Relaxed structures from a DFT study of Zr in place of Ti at the head-to-tail 90° domain wall on (101) in tetragonal PbTiO3

They can include metastable forms and reference structures, such as a clean host or a free molecule. Learned potentials proposed many of the starting structures, and made any amorphous part.

The defect with the wall at one place (O156Pb52Ti51Zr), relaxed in r2SCAN+rVV10:
260
Lattice="5.7218 7.7498 0 -5.7218 7.7498 0 3.3436 -0.0001 37.0891" pbc="T T T"
O -4.201 5.813 0.4
O 1.521 5.813 0.4
O -4.201 9.688 0.4
O 1.521 9.688 0.4
O -1.328 1.938 0.456
O -1.328 5.813 0.456
O -1.328 9.688 0.456
O -1.328 13.563 0.456
O 0.123 3.876 1.822
O 0.123 7.75 1.822
O 5.845 7.751 1.822
O 0.123 11.625 1.822
Ti -0.065 1.938 2.081
Ti -0.065 5.813 2.082
Ti -0.065 9.688 2.081
Ti -0.065 13.563 2.081
Pb 2.697 3.876 2.211
Pb -3.024 7.751 2.211
Pb 2.697 7.75 2.211
Pb 2.698 11.625 2.21
O 1.475 1.938 3.256
O -1.388 5.813 3.271
O 1.475 5.813 3.257
O 4.334 5.813 3.271
O -1.388 9.688 3.271
O 1.475 9.688 3.256
O 4.334 9.688 3.271
O 1.475 13.563 3.255
O 2.795 3.876 4.672
O -2.927 7.751 4.671
O 2.795 7.75 4.672
O 2.795 11.625 4.671
Ti -3.173 5.813 4.94
Ti 2.549 5.813 4.941
Ti -3.173 9.688 4.941
Ti 2.549 9.688 4.941
Pb -0.429 3.876 5.053
Pb -0.429 7.751 5.053
Pb 5.293 7.75 5.052
Pb -0.429 11.626 5.052
O 1.238 1.939 6.117
O -1.614 5.813 6.112
O 1.238 5.813 6.118
O 4.108 5.813 6.112
O -1.614 9.688 6.111
O 1.238 9.687 6.117
O 4.108 9.688 6.111
O 1.237 13.563 6.116
O -0.305 3.876 7.534
O -0.305 7.75 7.534
O 5.418 7.751 7.533
O -0.304 11.625 7.533
Ti -0.558 1.938 7.796
Ti -0.558 5.813 7.797
Ti -0.558 9.688 7.796
Ti -0.557 13.563 7.796
Pb 2.185 3.877 7.917
Pb 2.185 7.749 7.917
Pb -3.537 7.752 7.914
Pb 2.185 11.624 7.914
O 1.01 1.939 8.964
O -1.866 5.813 8.976
O 1.009 5.813 8.967
O 3.859 5.813 8.978
O -1.866 9.689 8.977
O 1.01 9.687 8.964
O 3.856 9.687 8.977
O 1.013 13.563 8.959
O 2.312 3.876 10.39
O 2.312 7.75 10.39
O -3.409 7.752 10.387
O 2.313 11.624 10.387
Ti 2.07 13.563 10.648
Ti 2.066 1.94 10.653
Ti 2.066 5.813 10.659
Ti 2.066 9.687 10.653
Pb -0.916 3.876 10.765
Pb 4.806 7.748 10.768
Pb -0.916 7.75 10.765
Pb -0.916 11.628 10.768
O 0.748 1.939 11.83
O -2.091 5.813 11.82
O 0.748 5.813 11.835
O 3.627 5.813 11.827
O -2.094 9.687 11.824
O 0.748 9.687 11.83
O 3.628 9.689 11.824
O 0.747 13.563 11.817
O -0.777 3.877 13.236
O -0.777 7.749 13.236
O 4.946 7.753 13.239
O -0.775 11.623 13.239
Ti -0.973 5.813 13.506
Ti 4.745 5.813 13.514
Ti -0.982 9.683 13.505
Ti 4.74 9.694 13.505
Pb 1.766 3.878 13.615
Pb 1.765 7.748 13.615
Pb -3.962 7.754 13.59
Pb 1.76 11.622 13.591
O 0.574 13.563 14.624
O 0.554 1.942 14.66
O -2.316 5.813 14.691
O 0.559 5.813 14.664
O 3.416 5.813 14.714
O -2.311 9.699 14.704
O 0.553 9.684 14.66
O 3.41 9.677 14.704
O -3.807 7.756 16.041
O 1.914 11.62 16.041
O 1.937 3.879 16.067
O 1.938 7.747 16.067
Ti 1.928 1.93 16.338
Ti 1.947 5.813 16.348
Ti 1.928 9.697 16.338
Ti 1.961 13.563 16.293
Pb 4.775 7.822 16.404
Pb -0.946 11.555 16.404
Pb -0.925 3.891 16.454
Pb -0.925 7.736 16.453
O 0.507 13.563 17.448
O 0.473 1.962 17.517
O -2.367 5.813 17.482
O 0.489 5.813 17.527
O 3.354 5.813 17.517
O -2.383 9.656 17.493
O 0.473 9.664 17.517
O 3.339 9.72 17.493
O -0.916 3.891 18.907
O -0.916 7.736 18.907
O 4.78 7.844 18.886
O -0.941 11.532 18.886
Ti -0.692 5.813 19.192
Zr 5.02 5.813 19.159
Ti -0.702 9.66 19.195
Ti 5.02 9.716 19.196
Pb 2.214 3.832 19.341
Pb -3.434 7.744 19.332
Pb 2.213 7.793 19.341
Pb 2.288 11.632 19.333
O 0.622 1.956 20.374
O -2.225 5.813 20.371
O 0.604 5.813 20.389
O 3.388 5.813 20.417
O -2.253 9.669 20.377
O 0.621 9.67 20.374
O 3.469 9.707 20.377
O 0.744 13.563 20.485
O 2.134 3.869 21.808
O -3.559 7.763 21.814
O 2.134 7.757 21.808
O 2.163 11.613 21.814
Ti 2.366 13.563 22.041
Ti 2.397 1.943 22.075
Ti 2.382 5.813 22.08
Ti 2.397 9.683 22.076
Pb -0.375 3.887 22.197
Pb -0.374 7.74 22.197
Pb 5.385 7.754 22.211
Pb -0.336 11.622 22.211
O 0.829 1.93 23.243
O -2.029 5.813 23.233
O 0.808 5.813 23.24
O 0.829 9.697 23.243
O 3.695 5.813 23.26
O -2.015 9.699 23.254
O 3.707 9.677 23.254
O 0.837 13.563 23.264
O -0.484 3.874 24.662
O 5.243 7.749 24.668
O -0.484 7.752 24.662
O -0.479 11.627 24.668
Ti -0.234 5.813 24.927
Ti 5.495 5.813 24.938
Ti -0.228 9.686 24.931
Ti 5.493 9.69 24.931
Pb -2.975 7.743 25.04
Pb 2.747 11.633 25.04
Pb 2.749 3.877 25.051
Pb 2.749 7.749 25.051
O 1.079 1.941 26.11
O -1.8 5.813 26.093
O 1.075 5.813 26.106
O 3.928 5.813 26.104
O -1.793 9.69 26.099
O 1.079 9.685 26.11
O 3.928 9.686 26.099
O 1.08 13.563 26.119
O 2.623 3.876 27.525
O 2.623 7.75 27.525
O -3.098 7.751 27.522
O 2.623 11.625 27.522
Ti 2.878 1.937 27.784
Ti 2.879 5.813 27.79
Ti 2.878 9.689 27.784
Ti 2.874 13.563 27.786
Pb 0.134 3.876 27.907
Pb 0.134 7.75 27.907
Pb 5.856 7.752 27.908
Pb 0.134 11.623 27.908
O 1.311 1.938 28.956
O -1.537 5.813 28.963
O 1.311 5.813 28.957
O 4.186 5.813 28.969
O -1.536 9.687 28.965
O 1.311 9.688 28.956
O 4.185 9.689 28.965
O 1.312 13.563 28.958
O 0.01 3.876 30.381
O 0.01 7.75 30.381
O 5.732 7.751 30.382
O 0.01 11.625 30.382
Ti 0.264 5.813 30.645
Ti 5.985 5.813 30.646
Ti 0.264 9.688 30.645
Ti 5.986 9.688 30.645
Pb 3.244 3.875 30.762
Pb -2.478 7.75 30.761
Pb 3.244 7.751 30.762
Pb 3.244 11.625 30.761
O 1.575 1.938 31.822
O -1.303 5.813 31.813
O 1.575 5.813 31.822
O 4.419 5.813 31.815
O -1.303 9.688 31.813
O 1.575 9.688 31.822
O 4.419 9.688 31.813
O 1.574 13.563 31.823
O 3.117 3.875 33.238
O -2.605 7.75 33.238
O 3.117 7.751 33.238
O 3.117 11.625 33.238
Ti 3.358 1.938 33.502
Ti 3.358 5.813 33.502
Ti 3.358 9.688 33.502
Ti 3.357 13.563 33.502
Pb 0.621 3.876 33.613
Pb 0.622 7.75 33.613
Pb 6.343 7.75 33.613
Pb 0.622 11.625 33.613
O 1.797 1.938 34.666
O -1.046 5.813 34.682
O 1.797 5.813 34.666
O 4.676 5.813 34.683
O -1.046 9.688 34.683
O 1.797 9.688 34.666
O 4.676 9.688 34.683
O 1.797 13.563 34.666
O 0.478 3.876 36.076
O 0.477 7.75 36.076
O 6.199 7.75 36.076
O 0.477 11.625 36.076
Pb 3.627 3.876 36.44
Ti 0.652 5.813 36.355
Ti 6.373 5.813 36.355
Pb -2.095 7.75 36.44
Pb 3.627 7.75 36.44
Ti 0.652 9.688 36.355
Ti 6.373 9.688 36.355
Pb 3.627 11.625 36.44

The defect with the wall at one place (O156Pb52Ti51Zr), relaxed in r2SCAN+rVV10:
260
Lattice="5.7218 7.7498 0 -5.7218 7.7498 0 3.1135 -0.0001 37.0891" pbc="T T T"
O 1.306 1.938 0.398
O 1.306 5.813 0.398
O 1.306 9.688 0.398
O 1.306 13.563 0.398
O -1.543 5.813 0.454
O 4.179 5.813 0.454
O -1.543 9.688 0.454
O 4.179 9.688 0.454
O -0.091 3.876 1.82
O -0.091 7.75 1.82
O 5.631 7.751 1.82
O -0.091 11.625 1.82
Ti -0.281 1.938 2.075
Ti -0.28 5.813 2.076
Ti -0.28 9.688 2.075
Ti -0.28 13.563 2.075
Pb 2.481 3.876 2.203
Pb -3.241 7.751 2.203
Pb 2.481 7.75 2.203
Pb 2.481 11.625 2.203
O 1.26 1.938 3.252
O -1.602 5.813 3.268
O 1.26 5.813 3.252
O 4.12 5.813 3.267
O -1.602 9.688 3.268
O 1.26 9.688 3.252
O 4.12 9.688 3.268
O 1.261 13.563 3.252
O 2.581 3.876 4.667
O -3.141 7.751 4.667
O 2.581 7.75 4.667
O 2.581 11.625 4.667
Ti -3.388 5.813 4.934
Ti 2.334 5.813 4.934
Ti -3.388 9.688 4.934
Ti 2.334 9.688 4.934
Pb -0.644 3.876 5.044
Pb -0.644 7.75 5.044
Pb 5.078 7.751 5.043
Pb -0.644 11.625 5.043
O 1.025 1.939 6.113
O -1.828 5.813 6.106
O 1.025 5.813 6.114
O 3.895 5.813 6.105
O -1.827 9.688 6.106
O 1.025 9.687 6.113
O 3.895 9.688 6.106
O 1.024 13.563 6.111
O -0.517 3.876 7.528
O -0.517 7.75 7.528
O 5.205 7.751 7.527
O -0.517 11.625 7.527
Ti -0.772 1.938 7.787
Ti -0.772 5.813 7.788
Ti -0.772 9.688 7.787
Ti -0.77 13.563 7.786
Pb 1.971 3.877 7.907
Pb 1.971 7.749 7.907
Pb -3.75 7.752 7.905
Pb 1.971 11.624 7.905
O 0.797 1.939 8.959
O -2.078 5.813 8.971
O 0.796 5.813 8.961
O 3.646 5.813 8.97
O -2.078 9.689 8.969
O 0.797 9.687 8.959
O 3.644 9.688 8.969
O 0.799 13.563 8.954
O 2.102 3.876 10.383
O -3.621 7.752 10.381
O 2.102 7.75 10.383
O 2.101 11.625 10.381
Ti 1.849 1.94 10.643
Ti 1.849 5.813 10.648
Ti 1.849 9.686 10.643
Ti 1.851 13.563 10.64
Pb -1.132 3.877 10.756
Pb -1.132 7.749 10.756
Pb 4.59 7.748 10.756
Pb -1.131 11.628 10.756
O 0.537 1.942 11.823
O -2.305 5.813 11.815
O 0.539 5.813 11.829
O 3.417 5.813 11.814
O -2.305 9.686 11.813
O 0.537 9.684 11.824
O 3.417 9.69 11.813
O 0.535 13.563 11.812
O -0.996 3.879 13.236
O -0.996 7.747 13.236
O 4.73 7.753 13.234
O -0.992 11.623 13.234
Ti -1.228 5.813 13.499
Ti 4.5 5.813 13.498
Ti -1.225 9.685 13.49
Ti 4.496 9.692 13.491
Pb 1.508 3.878 13.616
Pb 1.508 7.748 13.616
Pb -4.213 7.757 13.597
Pb 1.509 11.619 13.597
O 0.345 13.563 14.634
O 0.326 1.944 14.667
O -2.552 5.813 14.68
O 0.328 5.813 14.677
O 3.185 5.813 14.687
O -2.54 9.701 14.682
O 0.326 9.682 14.667
O 3.182 9.676 14.682
O -4.065 7.755 16.049
O 1.657 11.622 16.049
O 1.672 3.876 16.078
O 1.673 7.751 16.078
Ti 1.533 13.563 16.309
Ti 1.482 1.928 16.361
Pb -1.474 3.877 16.445
Ti 1.495 5.813 16.364
Pb -1.474 7.748 16.445
Pb 4.214 7.809 16.394
Ti 1.482 9.698 16.361
Pb -1.507 11.566 16.394
O -2.712 5.813 17.477
O 3.005 5.813 17.493
O -2.736 9.657 17.485
O 2.986 9.72 17.485
O 0.171 13.563 17.494
O 0.122 1.962 17.555
O 0.141 5.813 17.563
O 0.122 9.664 17.555
O 4.367 3.781 18.904
O -1.332 7.735 18.918
O 4.367 7.845 18.904
O 4.39 11.641 18.918
Ti -1.131 5.813 19.193
Zr 4.588 5.813 19.155
Ti -1.139 9.661 19.201
Ti 4.583 9.715 19.201
Pb -3.874 7.744 19.347
Pb 1.848 11.631 19.347
Pb 1.769 3.834 19.356
Pb 1.769 7.791 19.356
O 3.038 1.918 20.384
O 0.17 5.814 20.398
O 2.961 5.813 20.423
O 0.189 9.666 20.388
O 3.038 9.708 20.384
O 5.91 9.709 20.388
O 3.065 13.563 20.377
O 0.313 13.563 20.495
O 1.702 3.869 21.814
O 1.702 7.757 21.814
O 7.452 7.763 21.82
O 1.73 11.613 21.82
Ti 1.933 13.563 22.048
Ti 1.964 1.943 22.082
Ti 1.953 5.813 22.085
Ti 1.965 9.683 22.082
Pb -0.804 3.888 22.196
Pb -0.804 7.738 22.196
Pb 4.955 7.754 22.209
Pb -0.767 11.622 22.209
O 0.379 5.813 23.247
O 3.261 13.563 23.239
O 3.275 1.949 23.26
O 3.264 5.813 23.266
O 6.128 5.813 23.271
O 0.399 9.696 23.251
O 3.275 9.677 23.26
O 6.121 9.68 23.251
O 4.81 3.877 24.675
O 4.81 7.749 24.675
O -0.917 7.752 24.669
O 4.805 11.624 24.669
Ti -0.665 5.813 24.93
Ti 5.063 5.813 24.941
Ti -0.66 9.686 24.934
Ti 5.062 9.689 24.934
Pb -3.405 7.742 25.042
Pb 2.317 11.633 25.042
Pb 2.319 3.877 25.053
Pb 2.319 7.749 25.053
O 3.495 1.94 26.103
O 0.642 5.813 26.112
O 3.494 5.813 26.109
O 6.368 5.813 26.125
O 0.645 9.685 26.116
O 3.495 9.686 26.103
O 6.367 9.691 26.116
O 3.488 13.563 26.098
O 2.188 3.876 27.53
O 2.188 7.75 27.53
O 7.91 7.751 27.527
O 2.188 11.625 27.527
Ti 2.444 1.937 27.786
Ti 2.445 5.813 27.792
Ti 2.444 9.689 27.786
Ti 2.44 13.563 27.787
Pb -0.3 3.876 27.907
Pb -0.3 7.75 27.907
Pb 5.422 7.752 27.908
Pb -0.299 11.623 27.908
O 3.75 1.937 28.969
O 0.875 5.813 28.96
O 3.751 5.813 28.973
O 6.599 5.813 28.962
O 0.876 9.688 28.959
O 3.75 9.689 28.969
O 6.597 9.688 28.959
O 3.75 13.563 28.966
O 5.294 3.875 30.385
O -0.428 7.75 30.384
O 5.294 7.751 30.385
O 5.294 11.626 30.384
Ti -0.174 5.813 30.645
Ti 5.548 5.813 30.645
Ti -0.173 9.687 30.645
Ti 5.549 9.688 30.645
Pb 2.807 3.875 30.76
Pb -2.915 7.75 30.759
Pb 2.807 7.751 30.76
Pb 2.807 11.625 30.759
O 3.98 1.938 31.815
O 1.136 5.813 31.824
O 3.98 5.813 31.816
O 6.858 5.813 31.825
O 1.137 9.688 31.824
O 3.98 9.688 31.815
O 6.858 9.688 31.824
O 3.979 13.563 31.814
O 2.676 3.875 33.239
O 2.676 7.75 33.239
O 8.397 7.75 33.239
O 2.675 11.625 33.239
Ti 2.917 1.938 33.5
Ti 2.917 5.813 33.5
Ti 2.917 9.688 33.5
Ti 2.916 13.563 33.5
Pb 0.181 3.876 33.609
Pb 0.181 7.75 33.609
Pb 5.903 7.75 33.609
Pb 0.181 11.625 33.609
O 4.233 1.938 34.683
O 1.355 5.813 34.666
O 4.233 5.813 34.684
O 7.076 5.813 34.666
O 1.355 9.688 34.666
O 4.233 9.688 34.683
O 7.076 9.688 34.666
O 4.233 13.563 34.683
O 5.755 3.875 36.075
O 0.033 7.75 36.074
O 5.755 7.75 36.075
O 5.755 11.625 36.074
Pb 3.184 3.876 36.434
Ti 0.207 5.813 36.35
Ti 5.929 5.813 36.35
Pb -2.538 7.75 36.434
Pb 3.184 7.75 36.434
Ti 0.207 9.688 36.35
Ti 5.929 9.688 36.35
Pb 3.184 11.625 36.434

The defect with the wall at one place (O156Pb52Ti51Zr), relaxed in r2SCAN+rVV10:
260
Lattice="5.7218 7.7498 0 -5.7218 7.7498 0 2.8701 -0.0001 37.0891" pbc="T T T"
O 1.313 1.938 0.395
O 1.313 5.813 0.395
O 1.313 9.688 0.395
O 1.313 13.563 0.395
O -1.536 5.813 0.451
O 4.186 5.813 0.451
O -1.536 9.688 0.451
O 4.186 9.688 0.451
O -0.085 3.876 1.817
O -0.085 7.751 1.817
O 5.637 7.751 1.817
O -0.085 11.626 1.817
Ti -0.272 1.938 2.075
Ti -0.272 5.813 2.075
Ti -0.272 9.688 2.075
Ti -0.272 13.563 2.074
Pb 2.491 3.876 2.204
Pb -3.231 7.751 2.204
Pb 2.491 7.751 2.204
Pb 2.491 11.626 2.204
O 1.267 1.938 3.25
O 1.267 5.813 3.25
O 1.267 9.688 3.25
O 1.267 13.563 3.25
O -1.596 5.813 3.264
O 4.126 5.813 3.264
O -1.596 9.688 3.264
O 4.126 9.688 3.264
O 2.587 3.876 4.665
O -3.135 7.751 4.665
O 2.587 7.751 4.665
O 2.587 11.626 4.665
Ti -3.381 5.813 4.933
Ti 2.341 5.813 4.933
Ti -3.381 9.688 4.933
Ti 2.341 9.688 4.933
Pb -0.636 3.876 5.045
Pb -0.636 7.751 5.045
Pb 5.086 7.751 5.044
Pb -0.636 11.625 5.044
O 1.031 1.938 6.111
O -1.821 5.813 6.104
O 1.031 5.813 6.111
O 3.901 5.813 6.103
O -1.821 9.688 6.103
O 1.031 9.688 6.111
O 3.901 9.688 6.103
O 1.03 13.563 6.111
O -0.512 3.876 7.526
O -0.512 7.751 7.526
O 5.209 7.751 7.525
O -0.512 11.625 7.525
Ti -0.767 1.938 7.787
Ti -0.766 5.813 7.787
Ti -0.767 9.688 7.787
Ti -0.766 13.563 7.786
Pb 1.977 3.876 7.908
Pb -3.745 7.751 7.908
Pb 1.977 7.75 7.908
Pb 1.977 11.625 7.908
O 0.8 1.939 8.958
O -2.074 5.813 8.968
O 0.8 5.813 8.958
O 3.648 5.813 8.966
O -2.075 9.688 8.967
O 0.8 9.688 8.958
O 3.647 9.689 8.967
O 0.801 13.563 8.957
O 2.104 3.876 10.382
O -3.619 7.751 10.381
O 2.104 7.751 10.382
O 2.103 11.625 10.382
Ti 1.849 1.939 10.645
Ti 1.851 5.813 10.646
Ti 1.849 9.688 10.645
Ti 1.849 13.563 10.644
Pb -1.13 3.878 10.758
Pb -1.13 7.749 10.758
Pb 4.593 7.749 10.759
Pb -1.129 11.627 10.759
O 0.54 1.942 11.826
O -2.304 5.813 11.813
O 0.543 5.813 11.826
O 3.421 5.813 11.808
O -2.304 9.687 11.811
O 0.54 9.685 11.826
O 3.418 9.69 11.811
O 0.54 13.563 11.821
O -1.001 3.878 13.236
O -1.001 7.748 13.236
O 4.724 7.753 13.235
O -0.997 11.623 13.235
Ti -1.251 5.813 13.501
Ti 4.482 5.813 13.498
Ti -1.24 9.685 13.493
Ti 4.481 9.692 13.493
Pb 1.492 3.876 13.619
Pb -4.23 7.754 13.618
Pb 1.491 7.75 13.619
Pb 1.491 11.622 13.618
O 0.313 1.939 14.675
O -2.567 5.813 14.679
O 0.312 5.813 14.675
O 3.164 5.813 14.67
O -2.552 9.697 14.678
O 0.313 9.687 14.675
O 3.169 9.679 14.678
O 0.323 13.563 14.661
O 1.638 3.874 16.085
O -4.1 7.752 16.078
O 1.638 7.753 16.085
O 1.622 11.625 16.078
Ti 1.439 13.563 16.346
Ti 1.406 1.935 16.377
Ti 1.403 5.813 16.362
Pb 4.13 7.812 16.406
Ti 1.407 9.692 16.377
Pb -1.591 11.563 16.406
Pb -1.568 3.876 16.459
Pb -1.568 7.751 16.459
O -2.76 5.813 17.505
O 2.951 5.813 17.482
O -2.772 9.662 17.506
O 2.95 9.714 17.507
O 0.114 13.564 17.544
O 0.08 1.973 17.565
O 0.088 5.813 17.567
O 0.08 9.653 17.565
O -1.413 7.736 18.921
O 4.324 7.847 18.903
O -1.397 11.529 18.902
O 4.309 11.641 18.921
Ti -1.391 5.813 19.2
Zr 4.357 5.813 19.158
Ti -1.387 9.665 19.217
Ti 4.334 9.711 19.217
Pb 1.412 3.86 19.358
Pb -4.194 7.765 19.358
Pb 1.412 7.764 19.358
Pb 1.527 11.609 19.358
O 2.871 1.926 20.401
O 0.006 5.814 20.376
O 0.028 9.657 20.378
O 2.871 9.701 20.401
O 5.749 9.719 20.377
O 2.896 13.563 20.395
O 2.792 5.813 20.453
O 0.158 13.563 20.468
O 1.477 3.872 21.815
O 1.477 7.754 21.815
O 7.234 7.766 21.81
O 1.511 11.609 21.81
Ti 1.688 13.562 22.046
Ti 1.721 1.95 22.077
Ti 1.725 5.813 22.078
Ti 1.721 9.676 22.077
Pb -1.055 3.895 22.195
Pb -1.055 7.729 22.195
Pb 4.703 7.763 22.212
Pb -1.019 11.611 22.212
O 0.142 5.813 23.242
O 0.164 9.698 23.246
O 5.886 9.677 23.246
O 3.027 13.563 23.237
O 3.037 1.956 23.257
O 3.03 5.813 23.274
O 5.895 5.813 23.26
O 3.037 9.67 23.257
O 4.574 3.877 24.665
O 4.574 7.748 24.665
O -1.155 7.753 24.662
O 4.567 11.622 24.662
Ti -0.904 5.813 24.923
Ti 4.819 5.813 24.936
Ti -0.901 9.685 24.932
Ti 4.82 9.69 24.932
Pb 2.075 3.877 25.049
Pb -3.647 7.742 25.039
Pb 2.075 7.748 25.049
Pb 2.074 11.634 25.039
O 3.257 1.941 26.1
O 0.404 5.813 26.104
O 3.259 5.813 26.108
O 6.129 5.813 26.115
O 0.406 9.684 26.11
O 3.257 9.684 26.1
O 6.128 9.691 26.11
O 3.25 13.563 26.092
O 1.95 3.876 27.526
O 1.95 7.749 27.526
O 7.672 7.751 27.52
O 1.95 11.625 27.52
Ti 2.205 1.937 27.783
Ti 2.206 5.813 27.79
Ti 2.204 9.688 27.783
Ti 2.202 13.563 27.783
Pb -0.54 3.876 27.905
Pb -0.54 7.749 27.905
Pb 5.183 7.752 27.906
Pb -0.539 11.623 27.906
O 3.511 1.937 28.965
O 0.636 5.813 28.956
O 3.512 5.813 28.97
O 6.36 5.813 28.955
O 0.637 9.688 28.955
O 3.511 9.689 28.965
O 6.359 9.687 28.955
O 3.511 13.563 28.961
O 5.056 3.875 30.38
O -0.666 7.75 30.379
O 5.056 7.751 30.38
O 5.056 11.625 30.379
Ti -0.412 5.813 30.643
Ti 5.309 5.813 30.642
Ti -0.412 9.687 30.642
Ti 5.31 9.688 30.642
Pb 2.568 3.874 30.759
Pb -3.154 7.75 30.758
Pb 2.568 7.751 30.759
Pb 2.567 11.625 30.758
O 3.742 1.938 31.811
O 0.899 5.813 31.82
O 3.743 5.813 31.812
O 6.62 5.813 31.82
O 0.899 9.687 31.82
O 3.742 9.688 31.811
O 6.621 9.688 31.82
O 3.742 13.563 31.81
O 2.439 3.875 33.235
O 2.439 7.75 33.235
O 8.16 7.75 33.234
O 2.438 11.625 33.234
Ti 2.679 1.938 33.498
Ti 2.679 5.813 33.498
Ti 2.679 9.688 33.498
Ti 2.678 13.563 33.498
Pb -0.057 3.875 33.608
Pb -0.057 7.75 33.608
Pb 5.664 7.75 33.608
Pb -0.057 11.625 33.608
O 3.996 1.938 34.679
O 1.117 5.813 34.662
O 3.996 5.813 34.68
O 6.839 5.813 34.662
O 1.118 9.688 34.662
O 3.996 9.688 34.679
O 6.839 9.688 34.662
O 3.996 13.563 34.679
O 5.518 3.875 36.071
O -0.204 7.75 36.071
O 5.518 7.75 36.071
O 5.518 11.625 36.071
Ti -0.029 5.813 36.349
Ti 5.692 5.813 36.349
Ti -0.03 9.688 36.349
Ti 5.692 9.688 36.349
Pb 2.946 3.876 36.434
Pb -2.775 7.75 36.434
Pb 2.947 7.751 36.434
Pb 2.946 11.626 36.434
